Relaxed structures from a DFT study of In on Al's site at the 1/2⟨110⟩ edge dislocation in Al (Fm-3m)

They can include metastable forms and reference structures, such as a clean host or a free molecule. Learned potentials proposed many of the starting structures, and made any amorphous part.

The defect in the dipole's cell (Al743In), relaxed in PBEsol with the first 506 atoms held:
744
Lattice="44.2214 0 0 0.0733 27.8419 2.4589 0 0 9.8355" pbc="T T T"
Al 5.705 1.381 0.748
Al 17.616 1.38 0.744
Al 8.663 1.494 0.717
Al 11.652 1.538 0.703
Al 14.649 1.497 0.713
Al 44.054 1.094 0.795
Al 2.763 1.239 0.775
Al 20.571 1.227 0.774
Al 29.549 7.71 0.784
Al 32.38 7.662 0.786
Al 35.214 7.672 0.785
Al 38.047 7.735 0.78
Al 26.724 7.805 0.781
Al 40.875 7.838 0.775
Al 23.913 7.932 0.781
Al 43.688 7.966 0.775
Al 2.254 8.104 0.787
Al 21.132 8.079 0.795
Al 18.395 8.247 0.841
Al 4.997 8.258 0.827
Al 7.69 8.405 0.917
Al 15.707 8.394 0.939
Al 10.361 8.413 1.019
Al 13.035 8.398 1.031
Al 7.086 3.719 1.524
Al 16.238 3.718 1.517
Al 10.112 3.793 1.476
Al 13.195 3.79 1.47
Al 39.597 3.172 1.621
Al 25.085 3.265 1.61
Al 42.499 3.298 1.605
Al 1.188 3.435 1.587
Al 22.164 3.411 1.589
Al 4.118 3.578 1.564
Al 19.221 3.568 1.561
Al 30.992 10.008 1.591
Al 33.796 9.988 1.591
Al 36.602 10.023 1.591
Al 28.193 10.083 1.593
Al 39.405 10.11 1.591
Al 25.406 10.202 1.598
Al 42.198 10.234 1.595
Al 0.751 10.38 1.605
Al 22.637 10.352 1.61
Al 3.505 10.539 1.625
Al 19.889 10.521 1.634
Al 0.529 17.454 1.637
Al 3.306 17.599 1.646
Al 20.097 17.596 1.641
Al 6.101 17.719 1.649
Al 17.312 17.719 1.646
Al 8.904 17.8 1.65
Al 11.71 17.828 1.65
Al 14.514 17.8 1.649
Al 6.241 10.697 1.658
Al 17.155 10.689 1.668
Al 8.977 10.79 1.696
Al 11.7 10.8 1.716
Al 14.421 10.78 1.704
Al 11.655 6.036 2.095
Al 8.524 6.027 2.199
Al 14.783 6.018 2.173
Al 5.454 5.922 2.335
Al 17.883 5.912 2.322
Al 32.364 5.342 2.441
Al 29.497 5.393 2.436
Al 35.23 5.352 2.439
Al 38.097 5.42 2.431
Al 26.625 5.492 2.425
Al 40.967 5.527 2.42
Al 23.745 5.62 2.411
Al 43.842 5.652 2.407
Al 2.512 5.784 2.388
Al 20.845 5.761 2.386
Al 40.745 12.508 2.413
Al 24.095 12.63 2.425
Al 43.51 12.657 2.426
Al 2.047 12.819 2.445
Al 21.346 12.799 2.448
Al 1.468 26.739 2.443
Al 22.008 26.727 2.445
Al 4.394 26.88 2.424
Al 19.069 26.879 2.423
Al 7.321 27.003 2.404
Al 16.133 27.007 2.401
Al 4.802 12.976 2.467
Al 18.598 12.964 2.473
Al 7.563 13.094 2.491
Al 10.326 13.146 2.512
Al 13.083 13.143 2.515
Al 15.841 13.085 2.497
Al 1.818 19.867 2.466
Al 4.633 19.992 2.464
Al 18.784 19.995 2.46
Al 7.463 20.091 2.46
Al 10.297 20.148 2.455
Al 13.13 20.15 2.454
Al 15.961 20.096 2.456
Al 42.76 26.595 2.463
Al 22.045 1.147 3.245
Al 1.297 1.166 3.244
Al 4.233 1.311 3.221
Al 19.095 1.305 3.219
Al 7.181 1.444 3.191
Al 16.135 1.446 3.186
Al 10.153 1.526 3.166
Al 13.155 1.528 3.164
Al 30.964 7.679 3.245
Al 33.797 7.66 3.245
Al 36.631 7.697 3.241
Al 28.135 7.753 3.241
Al 39.463 7.782 3.236
Al 25.316 7.866 3.239
Al 42.284 7.9 3.233
Al 0.865 8.034 3.237
Al 22.517 8.003 3.244
Al 42.077 14.936 3.246
Al 42.591 1.023 3.263
Al 3.632 8.179 3.261
Al 19.757 8.16 3.271
Al 6.349 8.34 3.325
Al 17.047 8.333 3.343
Al 0.611 15.098 3.266
Al 22.78 15.08 3.26
Al 20.027 15.244 3.281
Al 3.373 15.255 3.282
Al 6.145 15.385 3.292
Al 17.263 15.379 3.293
Al 8.927 15.467 3.3
Al 11.709 15.494 3.305
Al 14.488 15.464 3.302
Al 0.233 22.114 3.297
Al 3.112 22.243 3.283
Al 20.329 22.245 3.282
Al 5.983 22.359 3.272
Al 8.851 22.444 3.263
Al 14.583 22.448 3.261
Al 17.453 22.364 3.269
Al 11.717 22.477 3.258
Al 9.027 8.428 3.433
Al 11.697 8.394 3.499
Al 14.37 8.41 3.452
Al 11.652 3.796 3.923
Al 2.65 3.506 4.036
Al 20.697 3.488 4.035
Al 17.735 3.647 4
Al 5.596 3.651 4.005
Al 8.59 3.769 3.958
Al 14.726 3.768 3.95
Al 32.394 9.991 4.05
Al 35.199 9.999 4.049
Al 38.005 10.061 4.05
Al 41.047 3.233 4.072
Al 23.627 3.337 4.059
Al 43.952 3.366 4.055
Al 29.592 10.04 4.051
Al 26.798 10.138 4.054
Al 40.803 10.168 4.051
Al 24.019 10.274 4.062
Al 43.587 10.305 4.057
Al 21.261 10.434 4.079
Al 2.13 10.458 4.072
Al 4.874 10.62 4.099
Al 18.521 10.609 4.109
Al 15.787 10.747 4.146
Al 7.609 10.757 4.136
Al 43.371 17.377 4.088
Al 1.915 17.529 4.102
Al 21.483 17.522 4.095
Al 4.702 17.663 4.107
Al 18.706 17.662 4.103
Al 7.502 17.765 4.108
Al 10.307 17.821 4.109
Al 13.113 17.821 4.108
Al 15.914 17.766 4.107
Al 1.567 24.467 4.101
Al 4.472 24.598 4.084
Al 18.979 24.6 4.082
Al 7.372 24.71 4.068
Al 16.072 24.715 4.065
Al 10.271 24.779 4.057
Al 13.17 24.782 4.056
Al 10.341 10.801 4.169
Al 13.059 10.794 4.173
Al 10.096 6.039 4.586
Al 13.213 6.032 4.57
Al 6.968 5.985 4.738
Al 16.353 5.978 4.715
Al 19.376 5.836 4.822
Al 3.973 5.853 4.828
Al 11.724 27.094 4.846
Al 33.797 5.339 4.899
Al 28.062 5.438 4.89
Al 30.931 5.361 4.898
Al 36.663 5.38 4.894
Al 39.532 5.47 4.885
Al 25.187 5.554 4.878
Al 42.403 5.588 4.873
Al 1.063 5.718 4.858
Al 22.299 5.689 4.859
Al 39.358 12.445 4.867
Al 25.473 12.552 4.875
Al 42.129 12.58 4.878
Al 0.669 12.738 4.894
Al 22.72 12.714 4.894
Al 3.424 12.899 4.914
Al 19.973 12.884 4.919
Al 6.181 13.042 4.938
Al 17.221 13.032 4.944
Al 0.419 19.799 4.922
Al 3.223 19.931 4.925
Al 20.191 19.933 4.919
Al 6.047 20.046 4.921
Al 17.374 20.05 4.917
Al 8.88 20.126 4.916
Al 14.546 20.129 4.914
Al 11.713 20.156 4.913
Al 44.226 26.667 4.911
Al 2.931 26.811 4.892
Al 20.538 26.804 4.893
Al 5.857 26.946 4.872
Al 17.601 26.947 4.871
Al 8.787 27.05 4.854
Al 14.664 27.054 4.852
Al 8.945 13.128 4.961
Al 14.462 13.121 4.967
Al 11.705 13.151 4.976
Al 8.663 1.494 5.635
Al 11.652 1.538 5.621
Al 14.649 1.497 5.631
Al 44.054 1.094 5.713
Al 2.763 1.239 5.692
Al 20.571 1.227 5.692
Al 5.705 1.381 5.666
Al 17.616 1.38 5.662
Al 29.549 7.71 5.702
Al 32.38 7.662 5.704
Al 35.214 7.672 5.702
Al 38.047 7.735 5.698
Al 26.724 7.805 5.698
Al 40.875 7.838 5.693
Al 23.913 7.932 5.698
Al 43.688 7.966 5.693
Al 2.254 8.104 5.704
Al 21.132 8.079 5.712
Al 4.997 8.258 5.745
Al 43.454 15.017 5.716
Al 1.99 15.178 5.734
Al 21.405 15.164 5.73
Al 4.758 15.325 5.746
Al 18.647 15.317 5.747
Al 1.674 22.179 5.749
Al 4.548 22.304 5.736
Al 18.89 22.308 5.734
Al 7.418 22.407 5.726
Al 16.018 22.412 5.723
Al 10.284 22.468 5.719
Al 13.15 22.47 5.718
Al 18.395 8.247 5.759
Al 7.69 8.405 5.835
Al 7.536 15.433 5.756
Al 15.876 15.428 5.757
Al 10.318 15.488 5.762
Al 13.099 15.486 5.763
Al 10.361 8.413 5.937
Al 13.035 8.397 5.948
Al 15.707 8.394 5.856
Al 7.086 3.719 6.442
Al 16.238 3.718 6.435
Al 10.112 3.792 6.393
Al 13.195 3.789 6.388
Al 39.597 3.172 6.539
Al 25.085 3.265 6.528
Al 42.499 3.298 6.522
Al 1.188 3.435 6.505
Al 22.164 3.411 6.507
Al 4.118 3.578 6.481
Al 19.221 3.568 6.479
Al 30.992 10.008 6.509
Al 33.796 9.988 6.508
Al 36.602 10.023 6.508
Al 28.193 10.083 6.511
Al 39.405 10.11 6.509
Al 25.406 10.202 6.516
Al 42.198 10.234 6.512
Al 0.751 10.38 6.522
Al 22.637 10.352 6.528
Al 3.505 10.539 6.543
Al 20.435 24.532 6.55
Al 5.922 24.658 6.534
Al 17.525 24.662 6.532
Al 8.822 24.752 6.52
Al 11.72 24.79 6.514
Al 14.621 24.756 6.518
Al 19.889 10.521 6.552
Al 6.241 10.697 6.576
Al 17.155 10.689 6.586
Al 8.977 10.79 6.614
Al 11.7 10.8 6.634
Al 14.421 10.78 6.622
Al 0.529 17.454 6.555
Al 3.306 17.599 6.564
Al 20.097 17.596 6.559
Al 6.101 17.719 6.567
Al 17.312 17.719 6.564
Al 8.904 17.8 6.567
Al 11.71 17.828 6.567
Al 14.514 17.8 6.566
Al 0.112 24.398 6.568
Al 3.02 24.534 6.551
Al 11.655 6.036 7.013
Al 8.525 6.027 7.116
Al 14.782 6.018 7.09
Al 17.883 5.912 7.24
Al 38.097 5.42 7.349
Al 26.625 5.492 7.343
Al 40.967 5.527 7.338
Al 23.745 5.62 7.328
Al 43.842 5.652 7.325
Al 2.512 5.784 7.306
Al 20.845 5.761 7.304
Al 5.454 5.922 7.253
Al 40.745 12.508 7.331
Al 24.095 12.63 7.343
Al 43.51 12.657 7.344
Al 4.394 26.88 7.342
Al 19.069 26.879 7.341
Al 7.321 27.003 7.321
Al 16.133 27.007 7.319
Al 10.255 27.081 7.307
Al 13.195 27.084 7.307
Al 32.364 5.342 7.358
Al 29.497 5.393 7.354
Al 35.23 5.352 7.356
Al 2.047 12.819 7.362
Al 21.346 12.799 7.365
Al 4.802 12.976 7.385
Al 18.598 12.964 7.391
Al 7.563 13.094 7.408
Al 10.326 13.146 7.43
Al 13.083 13.143 7.433
Al 15.841 13.085 7.415
Al 1.818 19.867 7.383
Al 4.633 19.992 7.382
Al 18.784 19.995 7.377
Al 7.463 20.091 7.377
Al 10.297 20.148 7.373
Al 13.13 20.15 7.372
Al 15.961 20.096 7.374
Al 42.76 26.595 7.38
Al 1.468 26.739 7.361
Al 22.008 26.727 7.363
Al 4.233 1.311 8.139
Al 19.095 1.305 8.136
Al 7.181 1.444 8.108
Al 16.135 1.446 8.104
Al 10.153 1.526 8.083
Al 13.154 1.528 8.081
Al 42.591 1.023 8.18
Al 22.045 1.147 8.163
Al 1.297 1.166 8.161
Al 30.964 7.68 8.162
Al 33.797 7.66 8.162
Al 36.631 7.697 8.159
Al 28.135 7.753 8.158
Al 39.463 7.782 8.153
Al 25.316 7.866 8.156
Al 42.284 7.9 8.15
Al 0.865 8.034 8.155
Al 22.518 8.003 8.161
Al 3.632 8.179 8.178
Al 19.757 8.159 8.188
Al 6.349 8.34 8.242
Al 42.077 14.936 8.164
Al 0.611 15.098 8.184
Al 22.78 15.08 8.178
Al 20.027 15.244 8.198
Al 3.373 15.255 8.199
Al 6.145 15.385 8.21
Al 17.263 15.379 8.211
Al 8.927 15.467 8.218
Al 11.709 15.494 8.223
Al 14.488 15.464 8.22
Al 0.233 22.114 8.215
Al 3.112 22.243 8.201
Al 20.329 22.245 8.2
Al 5.983 22.359 8.19
Al 8.851 22.444 8.18
Al 14.583 22.448 8.178
Al 17.453 22.364 8.187
Al 11.717 22.477 8.176
Al 17.047 8.334 8.26
Al 9.026 8.428 8.35
Al 11.697 8.394 8.416
Al 14.37 8.41 8.369
Al 11.652 3.796 8.841
Al 17.735 3.647 8.917
Al 5.597 3.651 8.922
Al 8.59 3.769 8.875
Al 14.726 3.768 8.867
Al 41.047 3.233 8.989
Al 23.627 3.337 8.976
Al 43.952 3.366 8.972
Al 2.649 3.506 8.953
Al 20.697 3.488 8.953
Al 29.592 10.04 8.968
Al 32.394 9.991 8.967
Al 35.199 9.999 8.967
Al 26.798 10.138 8.971
Al 38.005 10.061 8.967
Al 40.803 10.168 8.969
Al 24.019 10.274 8.979
Al 43.587 10.305 8.975
Al 21.261 10.434 8.996
Al 2.13 10.458 8.99
Al 4.874 10.62 9.017
Al 18.522 10.609 9.026
Al 43.371 17.377 9.005
Al 1.915 17.529 9.019
Al 21.483 17.522 9.012
Al 4.702 17.663 9.024
Al 18.706 17.662 9.021
Al 7.502 17.765 9.025
Al 10.307 17.821 9.026
Al 13.113 17.821 9.025
Al 15.914 17.766 9.024
Al 1.567 24.467 9.018
Al 4.472 24.598 9.001
Al 18.979 24.6 8.999
Al 7.372 24.71 8.985
Al 16.072 24.715 8.983
Al 10.271 24.779 8.975
Al 13.17 24.782 8.974
Al 15.787 10.747 9.063
Al 7.609 10.757 9.053
Al 10.341 10.801 9.086
Al 13.059 10.794 9.09
Al 10.095 6.039 9.503
Al 13.213 6.032 9.488
Al 16.352 5.978 9.631
Al 19.376 5.836 9.739
Al 3.973 5.853 9.745
Al 6.968 5.985 9.654
Al 33.797 5.339 9.816
Al 28.062 5.438 9.807
Al 30.931 5.361 9.815
Al 36.663 5.38 9.811
Al 39.532 5.47 9.802
Al 25.187 5.554 9.795
Al 42.403 5.588 9.79
Al 1.063 5.718 9.775
Al 22.299 5.689 9.777
Al 39.358 12.445 9.784
Al 25.473 12.552 9.792
Al 42.129 12.58 9.795
Al 0.669 12.738 9.811
Al 22.72 12.714 9.812
Al 3.424 12.899 9.832
Al 19.973 12.884 9.837
Al 0.419 19.799 9.839
Al 3.223 19.932 9.842
Al 20.191 19.933 9.836
Al 6.047 20.046 9.838
Al 17.374 20.05 9.834
Al 8.88 20.126 9.833
Al 14.546 20.129 9.831
Al 11.713 20.156 9.83
Al 44.226 26.667 9.828
Al 2.931 26.811 9.81
Al 20.538 26.804 9.81
Al 5.857 26.946 9.79
Al 17.601 26.948 9.788
Al 8.787 27.05 9.771
Al 11.724 27.094 9.764
Al 14.664 27.054 9.77
Al 6.181 13.042 9.855
Al 17.221 13.032 9.861
Al 8.945 13.128 9.878
Al 14.462 13.122 9.884
Al 11.705 13.151 9.893
Al 43.454 15.017 10.633
Al 21.405 15.164 10.648
Al 7.418 22.407 10.643
Al 16.018 22.412 10.64
Al 10.284 22.468 10.636
Al 13.15 22.47 10.635
Al 1.99 15.178 10.651
Al 4.758 15.325 10.664
Al 18.647 15.317 10.664
Al 7.536 15.433 10.673
Al 15.876 15.428 10.674
Al 10.318 15.488 10.68
Al 13.099 15.486 10.681
Al 1.674 22.179 10.666
Al 4.548 22.304 10.654
Al 18.89 22.308 10.651
Al 17.525 24.662 11.449
Al 8.822 24.751 11.437
Al 11.72 24.79 11.431
Al 14.621 24.756 11.435
Al 0.112 24.398 11.485
Al 3.02 24.534 11.468
Al 20.435 24.532 11.468
Al 5.922 24.658 11.452
Al 10.255 27.081 12.225
Al 13.195 27.084 12.224
Al 32.332 0.707 0.836
Al 35.267 0.735 0.833
Al 29.395 0.793 0.823
Al 38.206 0.835 0.825
Al 26.451 0.927 0.811
Al 41.132 0.958 0.812
Al 23.513 1.073 0.796
Al 31.065 16.982 1.546
Al 33.805 16.957 1.535
Al 30.902 3.047 1.631
Al 33.797 3.022 1.635
Al 27.998 3.14 1.621
Al 36.695 3.074 1.629
Al 36.525 17.022 1.566
Al 28.34 17.113 1.582
Al 39.257 17.143 1.597
Al 25.609 17.277 1.61
Al 41.994 17.299 1.621
Al 22.863 17.443 1.629
Al 32.464 19.28 2.233
Al 29.801 19.399 2.33
Al 35.116 19.365 2.276
Al 32.404 12.316 2.398
Al 35.19 12.323 2.4
Al 29.622 12.37 2.403
Al 37.972 12.391 2.405
Al 26.851 12.48 2.41
Al 37.788 19.43 2.368
Al 27.108 19.555 2.41
Al 40.494 19.583 2.431
Al 24.371 19.718 2.448
Al 43.248 19.727 2.458
Al 21.592 19.863 2.459
Al 33.88 26.248 2.507
Al 30.885 26.289 2.497
Al 36.882 26.345 2.503
Al 27.896 26.432 2.482
Al 39.833 26.463 2.483
Al 24.943 26.579 2.463
Al 33.798 14.638 3.195
Al 31.035 14.664 3.201
Al 36.563 14.684 3.209
Al 28.273 14.762 3.218
Al 39.323 14.79 3.228
Al 25.525 14.913 3.24
Al 30.867 0.739 3.287
Al 33.797 0.708 3.292
Al 36.743 0.787 3.292
Al 27.917 0.863 3.279
Al 39.671 0.894 3.279
Al 24.982 0.999 3.264
Al 26.099 21.967 3.324
Al 41.572 21.981 3.318
Al 23.2 22.107 3.296
Al 29.039 21.823 3.397
Al 38.632 21.853 3.376
In 32.316 21.783 3.518
Al 35.616 21.764 3.506
Al 29.701 17.033 4.023
Al 32.437 16.97 4
Al 35.163 16.984 4.008
Al 37.893 17.071 4.041
Al 32.35 3.026 4.093
Al 35.245 3.039 4.092
Al 29.452 3.086 4.085
Al 38.147 3.123 4.085
Al 26.541 3.204 4.075
Al 26.975 17.193 4.056
Al 40.625 17.22 4.069
Al 24.238 17.361 4.08
Al 27.742 24.172 4.146
Al 39.957 24.193 4.14
Al 24.804 24.316 4.118
Al 42.882 24.33 4.118
Al 21.887 24.461 4.1
Al 34.015 24.024 4.228
Al 30.699 24.062 4.199
Al 37.006 24.077 4.177
Al 33.798 19.347 4.719
Al 31.119 19.324 4.758
Al 36.456 19.371 4.782
Al 28.457 19.472 4.834
Al 31.012 12.336 4.86
Al 33.797 12.312 4.858
Al 28.236 12.42 4.865
Al 36.58 12.352 4.861
Al 39.138 19.504 4.864
Al 25.744 19.638 4.891
Al 41.866 19.656 4.907
Al 22.985 19.791 4.915
Al 26.413 26.507 4.932
Al 41.301 26.53 4.931
Al 23.472 26.654 4.912
Al 32.382 26.235 4.959
Al 35.412 26.311 4.974
Al 29.363 26.377 4.958
Al 38.365 26.403 4.953
Al 32.332 0.714 5.747
Al 29.396 0.791 5.74
Al 38.206 0.835 5.745
Al 26.451 0.927 5.731
Al 41.132 0.958 5.73
Al 23.513 1.073 5.714
Al 32.417 14.647 5.657
Al 29.655 14.711 5.669
Al 35.179 14.659 5.66
Al 37.944 14.73 5.677
Al 26.898 14.833 5.687
Al 40.701 14.86 5.696
Al 24.153 14.996 5.709
Al 21.761 22.177 5.747
Al 35.266 0.734 5.75
Al 27.571 21.893 5.812
Al 40.112 21.916 5.799
Al 24.646 22.037 5.766
Al 43.02 22.047 5.764
Al 37.13 21.795 5.895
Al 30.632 21.764 6.004
Al 34.02 21.75 6.079
Al 30.902 3.047 6.549
Al 27.998 3.139 6.539
Al 36.695 3.073 6.548
Al 31.073 17.006 6.474
Al 33.795 16.989 6.462
Al 36.527 17.017 6.484
Al 28.338 17.108 6.498
Al 39.258 17.141 6.515
Al 25.609 17.277 6.527
Al 41.995 17.298 6.539
Al 22.863 17.442 6.548
Al 33.797 3.021 6.553
Al 32.345 23.955 6.636
Al 29.233 24.093 6.624
Al 38.483 24.13 6.617
Al 26.274 24.243 6.59
Al 41.422 24.26 6.586
Al 23.345 24.388 6.567
Al 35.507 24.028 6.657
Al 32.458 19.422 7.152
Al 35.127 19.352 7.199
Al 32.404 12.317 7.317
Al 35.189 12.325 7.318
Al 29.623 12.371 7.321
Al 37.971 12.391 7.323
Al 26.852 12.482 7.328
Al 29.787 19.386 7.257
Al 37.793 19.427 7.286
Al 27.105 19.556 7.328
Al 40.495 19.582 7.349
Al 24.37 19.717 7.366
Al 43.248 19.727 7.376
Al 21.591 19.863 7.377
Al 33.886 26.249 7.413
Al 30.881 26.286 7.405
Al 36.886 26.347 7.426
Al 27.892 26.432 7.404
Al 39.833 26.463 7.4
Al 24.943 26.579 7.381
Al 33.797 14.646 8.113
Al 31.035 14.671 8.119
Al 36.562 14.686 8.127
Al 28.274 14.765 8.136
Al 39.323 14.79 8.146
Al 30.865 0.741 8.207
Al 33.798 0.709 8.213
Al 36.737 0.779 8.207
Al 27.923 0.856 8.194
Al 39.67 0.893 8.197
Al 24.982 0.999 8.182
Al 25.525 14.913 8.157
Al 26.101 21.967 8.241
Al 41.572 21.981 8.235
Al 23.2 22.108 8.213
Al 29.05 21.821 8.316
Al 38.631 21.853 8.295
Al 35.604 21.763 8.419
Al 32.333 21.774 8.521
Al 29.705 17.046 8.945
Al 32.436 16.995 8.916
Al 35.16 16.993 8.928
Al 32.35 3.024 9.013
Al 35.245 3.039 9.01
Al 29.451 3.087 9.004
Al 38.146 3.12 9.002
Al 26.542 3.202 8.992
Al 37.891 17.072 8.959
Al 26.976 17.193 8.973
Al 40.624 17.22 8.988
Al 24.239 17.361 8.998
Al 24.806 24.316 9.036
Al 42.881 24.33 9.036
Al 21.888 24.461 9.018
Al 30.765 24.02 9.063
Al 33.945 23.989 9.085
Al 36.996 24.076 9.098
Al 27.752 24.171 9.067
Al 39.956 24.194 9.058
Al 33.788 19.385 9.613
Al 31.134 19.379 9.652
Al 36.453 19.371 9.7
Al 31.012 12.336 9.776
Al 33.797 12.312 9.774
Al 36.582 12.349 9.778
Al 28.235 12.418 9.782
Al 28.456 19.469 9.756
Al 39.136 19.505 9.782
Al 25.745 19.639 9.81
Al 41.865 19.656 9.825
Al 22.986 19.791 9.832
Al 41.299 26.529 9.848
Al 23.474 26.654 9.83
Al 32.382 26.263 9.859
Al 35.386 26.291 9.884
Al 29.387 26.356 9.866
Al 38.362 26.401 9.872
Al 26.415 26.505 9.85
Al 32.416 14.644 10.569
Al 29.651 14.704 10.584
Al 35.183 14.651 10.575
Al 37.944 14.731 10.595
Al 26.898 14.835 10.605
Al 40.701 14.861 10.614
Al 24.153 14.995 10.627
Al 27.561 21.895 10.727
Al 40.112 21.917 10.717
Al 24.644 22.038 10.684
Al 43.02 22.047 10.682
Al 21.761 22.177 10.665
Al 30.549 21.782 10.786
Al 37.129 21.8 10.808
Al 34.073 21.77 10.876
Al 32.342 24.002 11.478
Al 29.252 24.1 11.537
Al 38.478 24.13 11.534
Al 26.277 24.243 11.507
Al 41.421 24.261 11.504
Al 23.345 24.389 11.485
Al 35.481 24.033 11.57
